Relaxed structures: Fm-3m YB12(111) on Fm-3m Au(111)

4 cells of YB12(111) on 13 of Au(111), with [01-1] along [3-41]; the film is strained by −1.0% and −1.0% in the plane and +0.2% along its normal. The learned potential PET-MAD placed the film on the substrate, for up to three pairs of terminations. DFT then relaxed up to 6 Å on each side of the interface, with the rest of the substrate held and the rest of the film rigid, and the same atoms of each slab alone.

The interface (65 Au, 144 B and 12 Y atoms), relaxed in r2SCAN+rVV10:
221
Lattice="-2.9074 10.0714 0 -7.2684 -7.5535 0 0 0 36" pbc="T T F"
Au -7.267 -5.878 6.545
Au -5.813 -3.36 6.545
Au -7.267 -0.842 6.545
Au -4.359 -0.842 6.545
Au -1.452 -0.842 6.545
Au -8.721 1.676 6.545
Au -5.813 1.676 6.545
Au -2.906 1.676 6.545
Au -7.267 4.194 6.545
Au -4.359 4.194 6.545
Au -1.452 4.194 6.545
Au -5.813 6.711 6.545
Au -2.906 6.711 6.545
Au -5.814 -5.04 8.973
Au -7.268 -2.522 8.973
Au -4.361 -2.522 8.973
Au -8.722 -0.004 8.973
Au -5.814 -0.004 8.973
Au -2.907 -0.004 8.973
Au -7.268 2.514 8.973
Au -4.361 2.514 8.973
Au -1.454 2.514 8.973
Au -5.814 5.032 8.973
Au -2.907 5.032 8.973
Au -4.361 7.549 8.973
Au -2.907 10.067 8.973
Au -7.268 -4.196 11.344
Au -4.361 -4.196 11.344
Au -8.722 -1.679 11.344
Au -5.815 -1.679 11.344
Au -2.907 -1.679 11.344
Au -7.268 0.839 11.344
Au -4.361 0.839 11.344
Au -1.454 0.839 11.344
Au -8.722 3.357 11.344
Au -5.815 3.357 11.344
Au -2.907 3.357 11.344
Au -4.361 5.875 11.344
Au -2.907 8.393 11.344
Au -1.413 -0.894 13.65
Au -7.275 -5.86 13.727
Au -4.346 -0.864 13.749
Au -7.226 -0.805 13.656
Au -8.706 1.67 13.655
Au -5.764 1.673 13.717
Au -2.9 1.654 13.724
Au -7.31 4.183 13.662
Au -4.358 4.198 13.725
Au -1.409 4.19 13.726
Au -2.916 6.676 13.719
Au -5.784 -3.366 13.751
Au -5.805 6.709 13.755
Au -7.164 -2.314 16.007
Au -2.742 -0.192 15.993
Au -8.712 -0.011 15.979
Au -10.142 2.482 15.984
Au -7.281 2.478 15.987
Au -6.039 4.965 16.011
Au -1.565 2.429 16.115
Au -4.342 2.641 16.103
Au -2.764 4.956 16.096
Au -6.013 -5 16.181
Au -4.348 -2.534 16.197
Au -5.64 0.137 16.171
Au -4.311 7.316 16.18
B -5.561 -3.732 18.1
B -6.048 -2.124 18.113
B -7.778 -1.701 18.142
B -3.138 -1.204 18.113
B -4.797 -0.847 18.107
B -1.933 0.057 18.127
B -7.041 1.283 18.137
B -4.611 3.759 18.114
B -6.243 4.178 18.148
B -1.683 4.675 18.129
B -6.714 5.871 18.131
B -5.595 7.127 18.114
B -2.628 7.997 18.114
B -8.231 0.053 18.171
B -2.343 1.675 18.153
B -7.516 2.9 18.189
B -9.196 3.339 18.161
B -3.069 9.643 18.188
B -6.789 -5.001 18.276
B -5.267 0.862 18.262
B -4.081 2.072 18.297
B -1.183 2.994 18.299
B -3.431 5.023 18.282
B -3.841 6.673 18.266
B -4.856 -4.464 19.575
B -2.402 -1.962 19.582
B -5.787 -1.103 19.579
B -7.505 -0.71 19.607
B -1.212 -0.665 19.602
B -6.307 0.576 19.637
B -3.878 3.168 19.646
B -7.235 3.927 19.611
B -2.571 4.318 19.646
B -3.593 7.725 19.637
B -6.037 -5.751 19.661
B -2.22 2.617 19.661
Y -7.247 -3.352 20.317
Y -3.622 0.423 20.311
Y -8.705 1.688 20.31
Y -5.07 5.471 20.31
B -7.006 -6.008 21.029
B -4.609 -3.498 21.001
B -3.356 -2.238 20.997
B -5.073 -1.784 20.997
B -8.44 -0.963 21.014
B -0.966 0.269 21.018
B -6.046 1.546 21.025
B -1.472 1.951 21.032
B -4.828 2.85 21.025
B -6.539 3.248 21.015
B -2.368 5.307 21.029
B -2.891 7.014 21.02
B -6.751 -5.008 22.475
B -5.574 -3.784 22.475
B -6.066 -2.082 22.476
B -7.715 -1.674 22.477
B -3.117 -1.232 22.475
B -4.836 -0.807 22.476
B -8.205 0.027 22.475
B -1.94 -0.007 22.475
B -5.308 0.825 22.475
B -7.028 1.252 22.475
B -2.432 1.695 22.476
B -4.081 2.102 22.477
B -7.519 2.954 22.476
B -1.202 2.97 22.476
B -9.169 3.361 22.477
B -4.571 3.804 22.475
B -6.29 4.229 22.476
B -1.674 4.602 22.475
B -3.394 5.029 22.475
B -6.762 5.861 22.475
B -3.885 6.731 22.476
B -5.535 7.138 22.477
B -2.656 8.006 22.476
B -3.128 9.638 22.475
B -7.242 -6.998 23.938
B -7.733 -5.29 23.937
B -3.608 -3.221 23.938
B -5.332 -2.792 23.938
B -8.696 -1.962 23.938
B -4.098 -1.514 23.937
B -9.186 -0.255 23.937
B -1.698 0.985 23.938
B -5.062 1.814 23.938
B -6.786 2.244 23.938
B -5.552 3.522 23.937
B -3.152 6.02 23.938
Y -6.526 -0.41 24.641
Y -2.892 3.366 24.641
Y -7.98 4.625 24.641
Y -4.346 8.402 24.641
B -7.497 -4.341 25.331
B -6.271 -3.061 25.33
B -7.992 -2.639 25.332
B -3.862 -0.564 25.331
B -8.95 0.695 25.331
B -2.637 0.716 25.33
B -4.358 1.138 25.332
B -7.725 1.975 25.33
B -9.445 2.396 25.332
B -5.316 4.472 25.331
B -4.091 5.751 25.33
B -5.811 6.173 25.332
B -6.766 -5.051 26.786
B -5.535 -3.771 26.783
B -6.023 -2.07 26.786
B -7.749 -1.646 26.787
B -3.131 -1.274 26.786
B -4.847 -0.847 26.786
B -8.219 -0.015 26.786
B -1.901 0.006 26.783
B -5.342 0.858 26.785
B -6.989 1.265 26.783
B -2.389 1.706 26.786
B -4.115 2.131 26.787
B -1.212 2.929 26.786
B -7.477 2.965 26.786
B -9.203 3.39 26.787
B -4.585 3.761 26.786
B -6.3 4.188 26.786
B -1.708 4.635 26.785
B -3.355 5.042 26.783
B -6.796 5.894 26.785
B -3.843 6.742 26.786
B -5.569 7.166 26.787
B -2.666 7.965 26.786
B -3.161 9.67 26.785
B -6.539 -4.034 28.238
B -8.211 -3.619 28.239
B -7.013 -2.378 28.241
B -2.904 -0.257 28.238
B -4.577 0.158 28.239
B -7.992 1.002 28.238
B -9.665 1.417 28.239
B -3.379 1.399 28.241
B -8.467 2.658 28.241
B -4.358 4.779 28.238
B -6.031 5.194 28.239
B -4.833 6.435 28.241
Y -4.349 -2.505 28.948
Y -0.715 1.272 28.948
Y -5.803 2.531 28.948
Y -2.169 6.308 28.948
B -5.734 -4.807 29.462
B -6.744 -1.299 29.471
B -2.1 -1.031 29.462
B -5.644 -0.152 29.47
B -7.188 0.228 29.462
B -3.11 2.478 29.471
B -2.01 3.625 29.47
B -8.197 3.737 29.471
B -3.554 4.005 29.462
B -7.098 4.884 29.47
B -4.563 7.513 29.471
B -3.463 8.66 29.47

The strained slab of Fm-3m YB12(111) alone (144 B and 12 Y atoms), relaxed in r2SCAN+rVV10:
156
Lattice="-2.9074 10.0714 0 -7.2684 -7.5535 0 0 0 25.6" pbc="T T F"
B -6.901 -5.371 7.022
B -3.268 -1.594 7.022
B -4.888 -1.162 7.022
B -8.355 -0.334 7.023
B -1.253 2.615 7.023
B -4.721 3.443 7.023
B -6.342 3.873 7.022
B -2.707 7.651 7.023
B -6.152 -2.404 7.235
B -7.77 -1.959 7.239
B -2.518 1.374 7.237
B -4.137 1.818 7.239
B -7.607 2.633 7.234
B -9.225 3.075 7.238
B -3.972 6.409 7.235
B -5.59 6.852 7.238
B -5.718 -4.108 7.343
B -2.086 -0.331 7.343
B -5.351 0.469 7.339
B -7.171 0.929 7.342
B -1.716 4.246 7.338
B -3.538 4.705 7.342
B -6.805 5.505 7.339
B -3.172 9.282 7.338
B -6.079 -5.665 8.622
B -2.446 -1.888 8.622
B -5.78 -1.089 8.62
B -7.533 -0.629 8.623
B -2.146 2.688 8.621
B -3.898 3.148 8.622
B -7.234 3.947 8.62
B -3.6 7.724 8.62
B -4.83 -4.445 8.782
B -1.196 -0.668 8.782
B -6.284 0.591 8.782
B -2.649 4.368 8.781
Y -7.271 -3.363 9.446
Y -3.637 0.414 9.446
Y -8.725 1.673 9.445
Y -5.09 5.45 9.446
B -7.007 -5.95 10.088
B -4.588 -3.461 10.139
B -3.373 -2.173 10.088
B -5.088 -1.763 10.087
B -8.461 -0.914 10.088
B -0.954 0.316 10.139
B -6.042 1.575 10.139
B -1.454 2.014 10.088
B -4.827 2.862 10.088
B -6.542 3.273 10.087
B -2.408 5.351 10.139
B -2.908 7.05 10.088
B -6.759 -4.981 11.563
B -5.582 -3.756 11.564
B -6.074 -2.054 11.565
B -7.723 -1.646 11.565
B -3.125 -1.204 11.563
B -4.844 -0.779 11.564
B -1.948 0.021 11.564
B -8.213 0.055 11.563
B -5.316 0.853 11.563
B -7.036 1.28 11.564
B -2.439 1.723 11.565
B -4.089 2.13 11.565
B -7.527 2.982 11.565
B -1.21 2.998 11.564
B -9.177 3.389 11.565
B -4.579 3.832 11.563
B -6.298 4.257 11.564
B -1.682 4.63 11.563
B -3.402 5.057 11.564
B -6.77 5.889 11.563
B -3.893 6.759 11.565
B -5.543 7.166 11.565
B -2.664 8.034 11.564
B -3.135 9.665 11.563
B -7.25 -6.97 13.026
B -7.74 -5.262 13.026
B -3.616 -3.194 13.026
B -5.34 -2.764 13.026
B -8.704 -1.935 13.026
B -4.106 -1.486 13.026
B -9.194 -0.227 13.026
B -1.706 1.013 13.026
B -5.069 1.842 13.026
B -6.794 2.272 13.026
B -5.56 3.55 13.026
B -3.159 6.048 13.026
Y -6.534 -0.382 13.73
Y -2.9 3.394 13.73
Y -7.988 4.653 13.73
Y -4.354 8.43 13.73
B -7.505 -4.313 14.419
B -6.279 -3.033 14.419
B -8 -2.611 14.42
B -3.87 -0.536 14.419
B -8.958 0.723 14.419
B -2.645 0.744 14.419
B -4.365 1.165 14.42
B -7.733 2.002 14.419
B -9.453 2.424 14.42
B -5.324 4.5 14.419
B -4.099 5.779 14.419
B -5.819 6.201 14.42
B -6.774 -5.023 15.874
B -5.543 -3.743 15.871
B -6.031 -2.043 15.875
B -7.757 -1.618 15.875
B -3.139 -1.246 15.874
B -4.855 -0.82 15.875
B -8.227 0.013 15.874
B -1.909 0.034 15.871
B -5.35 0.886 15.874
B -6.997 1.293 15.871
B -2.397 1.734 15.875
B -4.123 2.159 15.875
B -7.485 2.993 15.875
B -1.22 2.957 15.875
B -9.211 3.418 15.875
B -4.593 3.789 15.874
B -6.308 4.216 15.875
B -1.716 4.663 15.874
B -3.363 5.07 15.871
B -6.803 5.922 15.874
B -3.85 6.77 15.875
B -5.577 7.194 15.875
B -2.674 7.993 15.875
B -3.169 9.698 15.874
B -6.546 -4.006 17.326
B -8.219 -3.591 17.327
B -7.021 -2.35 17.329
B -2.912 -0.229 17.326
B -4.585 0.186 17.327
B -8 1.03 17.326
B -9.673 1.445 17.327
B -3.387 1.427 17.329
B -8.475 2.686 17.329
B -4.366 4.806 17.326
B -6.038 5.221 17.327
B -4.841 6.463 17.329
Y -4.357 -2.477 18.037
Y -0.723 1.3 18.037
Y -5.811 2.559 18.037
Y -2.177 6.336 18.037
B -5.742 -4.779 18.551
B -6.752 -1.271 18.56
B -2.108 -1.003 18.551
B -5.652 -0.124 18.558
B -7.196 0.256 18.551
B -3.117 2.506 18.56
B -2.018 3.653 18.558
B -8.205 3.764 18.56
B -3.562 4.033 18.551
B -7.105 4.912 18.558
B -4.571 7.541 18.56
B -3.471 8.688 18.558

The interface (65 Au, 144 B and 12 Y atoms), relaxed in r2SCAN+rVV10:
221
Lattice="-2.9074 10.0714 0 -7.2684 -7.5535 0 0 0 38.4" pbc="T T F"
Au -7.267 -5.878 7.592
Au -5.813 -3.36 7.592
Au -7.267 -0.842 7.592
Au -4.359 -0.842 7.592
Au -1.452 -0.842 7.592
Au -8.721 1.676 7.592
Au -5.813 1.676 7.592
Au -2.906 1.676 7.592
Au -7.267 4.194 7.592
Au -4.359 4.194 7.592
Au -1.452 4.194 7.592
Au -5.813 6.711 7.592
Au -2.906 6.711 7.592
Au -5.814 -5.04 10.02
Au -7.268 -2.522 10.02
Au -4.361 -2.522 10.02
Au -8.722 -0.004 10.02
Au -5.814 -0.004 10.02
Au -2.907 -0.004 10.02
Au -7.268 2.514 10.02
Au -4.361 2.514 10.02
Au -1.454 2.514 10.02
Au -5.814 5.032 10.02
Au -2.907 5.032 10.02
Au -4.361 7.549 10.02
Au -2.907 10.067 10.02
Au -7.268 -4.196 12.391
Au -4.361 -4.196 12.391
Au -8.722 -1.679 12.391
Au -5.815 -1.679 12.391
Au -2.907 -1.679 12.391
Au -7.268 0.839 12.391
Au -4.361 0.839 12.391
Au -1.454 0.839 12.391
Au -8.722 3.357 12.391
Au -5.815 3.357 12.391
Au -2.907 3.357 12.391
Au -4.361 5.875 12.391
Au -2.907 8.393 12.391
Au -5.818 -3.418 14.723
Au -1.436 -0.85 14.694
Au -7.21 -0.817 14.722
Au -1.484 4.21 14.728
Au -7.31 -5.896 14.75
Au -4.308 -0.878 14.761
Au -8.677 1.695 14.771
Au -5.804 1.683 14.842
Au -2.933 1.7 14.763
Au -7.231 4.184 14.834
Au -4.352 4.193 14.849
Au -5.827 6.671 14.771
Au -2.887 6.75 14.754
Au -7.274 -2.542 17.044
Au -6.467 -5.2 17.244
Au -4.469 -3.12 17.202
Au -5.393 -0.464 17.229
Au -8.152 0.238 17.194
Au -2.721 0.183 17.153
Au -1.959 2.893 17.206
Au -2.712 5.673 17.241
Au -4.636 7.651 17.153
Au -2.873 9.798 17.154
Au -4.649 2.253 17.376
Au -7.379 2.898 17.375
Au -5.447 4.963 17.353
B -5.742 -3.928 19.07
B -6.81 -0.435 19.078
B -5.611 0.803 19.136
B -7.276 1.217 19.136
B -3.225 3.207 19.136
B -2.028 4.442 19.074
B -8.171 4.481 19.143
B -3.705 4.854 19.139
B -6.985 5.709 19.139
B -0.538 -0.535 19.242
B -2.181 -0.155 19.24
B -4.596 8.309 19.234
Y -4.333 -1.629 19.83
Y -0.747 2.084 19.83
Y -2.232 7.196 19.83
Y -5.829 3.388 19.926
B -6.529 -3.189 20.413
B -8.266 -2.794 20.418
B -7.056 -1.488 20.42
B -2.945 0.586 20.529
B -4.64 1.007 20.504
B -8.009 1.847 20.515
B -9.693 2.28 20.531
B -3.41 2.263 20.522
B -8.479 3.539 20.516
B -4.368 5.598 20.503
B -6.068 6.032 20.514
B -4.853 7.278 20.531
B -6.795 -4.184 21.908
B -3.912 -3.312 21.949
B -5.563 -2.911 21.921
B -6.054 -1.217 21.917
B -7.773 -0.786 21.93
B -4.871 0.004 21.944
B -1.242 3.793 21.923
B -1.727 5.496 21.91
B -3.376 5.909 21.941
B -6.33 -5.82 21.951
B -2.682 -2.049 21.979
B -3.156 -0.42 21.976
B -0.284 0.462 21.975
B -8.25 0.844 21.955
B -1.934 0.867 21.971
B -5.366 1.713 21.969
B -7.021 2.124 21.97
B -2.414 2.564 21.962
B -4.135 2.989 21.98
B -7.511 3.829 21.983
B -4.606 4.624 21.973
B -6.331 5.054 21.977
B -3.866 7.604 21.979
B -2.693 8.829 21.974
B -6.564 -6.803 23.424
B -7.528 -3.48 23.39
B -2.937 -3.039 23.426
B -6.296 -2.201 23.395
B -8.022 -1.774 23.396
B -3.9 0.296 23.419
B -8.978 1.556 23.422
B -2.664 1.58 23.427
B -4.386 1.999 23.429
B -7.752 2.834 23.429
B -5.345 5.334 23.426
B -4.112 6.605 23.424
Y -5.102 -4.587 24.114
Y -1.468 -0.81 24.114
Y -6.556 0.449 24.114
Y -2.922 4.225 24.114
B -7.269 -6.137 24.817
B -7.763 -4.431 24.818
B -3.635 -2.36 24.817
B -5.361 -1.935 24.818
B -8.723 -1.101 24.817
B -4.129 -0.654 24.818
B -9.217 0.605 24.818
B -1.727 1.842 24.818
B -5.089 2.676 24.817
B -6.814 3.1 24.818
B -5.583 4.382 24.818
B -3.18 6.877 24.818
B -6.29 -5.852 26.279
B -6.782 -4.15 26.281
B -3.885 -3.351 26.279
B -5.605 -2.926 26.28
B -2.656 -2.075 26.279
B -6.095 -1.223 26.28
B -7.744 -0.816 26.279
B -3.148 -0.374 26.281
B -4.867 0.053 26.279
B -0.251 0.426 26.279
B -8.236 0.885 26.281
B -1.971 0.851 26.28
B -5.339 1.685 26.279
B -7.059 2.11 26.28
B -2.46 2.553 26.28
B -4.109 2.961 26.279
B -7.548 3.812 26.28
B -1.233 3.83 26.279
B -4.602 4.662 26.281
B -6.321 5.089 26.279
B -1.705 5.461 26.279
B -3.425 5.887 26.28
B -3.914 7.589 26.28
B -2.686 8.866 26.279
B -4.62 -2.625 27.708
B -0.985 1.152 27.708
B -6.073 2.411 27.708
B -2.439 6.187 27.708
B -7.03 -5.128 27.752
B -3.396 -1.351 27.752
B -5.107 -0.927 27.751
B -8.484 -0.092 27.752
B -1.473 2.85 27.751
B -4.849 3.685 27.752
B -6.561 4.109 27.751
B -2.927 7.885 27.751
Y -7.29 -2.509 28.406
Y -3.656 1.267 28.406
Y -8.744 2.526 28.406
Y -5.11 6.303 28.406
B -4.861 -3.605 29.057
B -1.226 0.172 29.057
B -6.314 1.431 29.057
B -2.68 5.208 29.057
B -6.097 -4.819 29.181
B -2.463 -1.042 29.181
B -5.786 -0.22 29.181
B -7.551 0.216 29.181
B -2.151 3.557 29.181
B -3.917 3.993 29.181
B -7.239 4.816 29.181
B -3.605 8.592 29.181
B -3.908 -3.676 30.503
B -5.745 -3.224 30.499
B -0.274 0.101 30.503
B -2.11 0.552 30.499
B -5.362 1.359 30.503
B -7.198 1.811 30.499
B -1.727 5.136 30.503
B -3.564 5.588 30.499
B -6.378 -6.105 30.566
B -2.744 -2.329 30.566
B -6.147 -1.489 30.562
B -7.832 -1.07 30.566
B -2.513 2.288 30.562
B -4.198 2.707 30.566
B -7.6 3.547 30.562
B -3.966 7.324 30.562
B -6.893 -4.471 30.804
B -3.258 -0.694 30.804
B -4.929 -0.282 30.806
B -8.346 0.565 30.804
B -1.295 3.495 30.806
B -4.712 4.342 30.804
B -6.383 4.754 30.806
B -2.749 8.53 30.806

The strained slab of Fm-3m YB12(111) alone (144 B and 12 Y atoms), relaxed in r2SCAN+rVV10:
156
Lattice="-2.9074 10.0714 0 -7.2684 -7.5535 0 0 0 25.6" pbc="T T F"
B -5.328 -5.492 7.02
B -4.22 -4.348 7.037
B -5.773 -3.963 7.038
B -1.694 -1.715 7.02
B -0.586 -0.571 7.037
B -6.781 -0.456 7.02
B -2.139 -0.186 7.038
B -5.674 0.688 7.037
B -7.226 1.073 7.038
B -3.147 3.32 7.02
B -2.04 4.465 7.037
B -3.592 4.849 7.038
Y -4.378 -1.654 7.525
Y -0.744 2.123 7.525
Y -5.832 3.382 7.525
Y -2.198 7.158 7.525
B -6.564 -3.186 8.258
B -8.246 -2.771 8.258
B -7.047 -1.526 8.252
B -2.93 0.591 8.258
B -4.612 1.006 8.258
B -8.018 1.85 8.258
B -9.7 2.265 8.258
B -3.412 2.25 8.252
B -8.5 3.509 8.252
B -4.384 5.626 8.258
B -6.066 6.042 8.258
B -4.866 7.286 8.252
B -6.332 -5.835 9.703
B -6.803 -4.2 9.703
B -3.916 -3.325 9.71
B -5.566 -2.916 9.711
B -2.698 -2.058 9.703
B -6.054 -1.228 9.704
B -7.786 -0.799 9.703
B -3.168 -0.423 9.703
B -4.875 -0.001 9.704
B -0.282 0.452 9.71
B -8.256 0.836 9.703
B -1.932 0.861 9.711
B -5.37 1.711 9.71
B -7.02 2.119 9.711
B -2.42 2.549 9.704
B -4.151 2.978 9.703
B -7.508 3.808 9.704
B -1.241 3.775 9.704
B -4.622 4.613 9.703
B -6.329 5.034 9.704
B -1.735 5.488 9.71
B -3.386 5.896 9.711
B -3.874 7.585 9.704
B -2.695 8.811 9.704
B -6.571 -6.816 11.171
B -7.533 -3.491 11.166
B -2.937 -3.039 11.171
B -6.299 -2.208 11.171
B -8.024 -1.781 11.171
B -3.898 0.286 11.166
B -8.986 1.545 11.166
B -2.665 1.569 11.171
B -4.39 1.996 11.171
B -7.753 2.827 11.171
B -5.352 5.322 11.166
B -4.119 6.604 11.171
Y -5.105 -4.591 11.869
Y -1.471 -0.814 11.869
Y -6.559 0.445 11.869
Y -2.925 4.222 11.869
B -7.272 -6.141 12.572
B -7.766 -4.435 12.573
B -3.638 -2.364 12.572
B -5.364 -1.939 12.573
B -8.726 -1.105 12.572
B -4.132 -0.658 12.573
B -9.22 0.601 12.573
B -1.73 1.838 12.573
B -5.092 2.672 12.572
B -6.817 3.097 12.573
B -5.586 4.378 12.573
B -3.183 6.873 12.573
B -6.293 -5.856 14.034
B -6.785 -4.154 14.036
B -3.888 -3.355 14.035
B -5.608 -2.929 14.036
B -2.659 -2.079 14.034
B -6.098 -1.227 14.035
B -7.747 -0.82 14.034
B -3.151 -0.377 14.036
B -4.87 0.049 14.034
B -0.254 0.422 14.035
B -1.974 0.847 14.036
B -8.239 0.881 14.036
B -5.342 1.681 14.035
B -7.062 2.106 14.036
B -2.463 2.549 14.035
B -4.112 2.957 14.034
B -7.551 3.808 14.035
B -1.235 3.826 14.034
B -4.605 4.658 14.036
B -6.323 5.085 14.034
B -1.708 5.458 14.035
B -3.428 5.883 14.036
B -3.917 7.585 14.035
B -2.689 8.862 14.034
B -7.033 -5.132 15.507
B -4.622 -2.629 15.463
B -3.399 -1.355 15.507
B -5.11 -0.931 15.506
B -8.486 -0.096 15.507
B -0.988 1.148 15.463
B -6.076 2.407 15.463
B -1.476 2.846 15.506
B -4.852 3.681 15.507
B -6.564 4.105 15.506
B -2.442 6.184 15.463
B -2.93 7.882 15.506
Y -7.293 -2.513 16.162
Y -3.659 1.264 16.162
Y -8.747 2.523 16.162
Y -5.112 6.299 16.162
B -4.864 -3.609 16.812
B -1.229 0.168 16.812
B -6.317 1.427 16.812
B -2.683 5.204 16.812
B -6.1 -4.823 16.937
B -2.466 -1.046 16.937
B -5.789 -0.224 16.937
B -7.554 0.213 16.937
B -2.154 3.553 16.937
B -3.92 3.989 16.937
B -7.242 4.812 16.937
B -3.608 8.588 16.937
B -6.381 -6.109 18.321
B -3.911 -3.68 18.259
B -5.747 -3.228 18.254
B -2.747 -2.332 18.321
B -6.15 -1.492 18.317
B -7.835 -1.074 18.321
B -0.277 0.097 18.259
B -2.113 0.549 18.254
B -5.365 1.356 18.259
B -7.201 1.808 18.254
B -2.515 2.284 18.317
B -4.201 2.703 18.321
B -7.603 3.543 18.317
B -1.73 5.132 18.259
B -3.567 5.584 18.254
B -3.969 7.32 18.317
B -6.895 -4.474 18.56
B -3.261 -0.698 18.56
B -4.932 -0.286 18.562
B -8.349 0.561 18.56
B -1.298 3.491 18.562
B -4.715 4.338 18.56
B -6.386 4.75 18.562
B -2.752 8.527 18.562
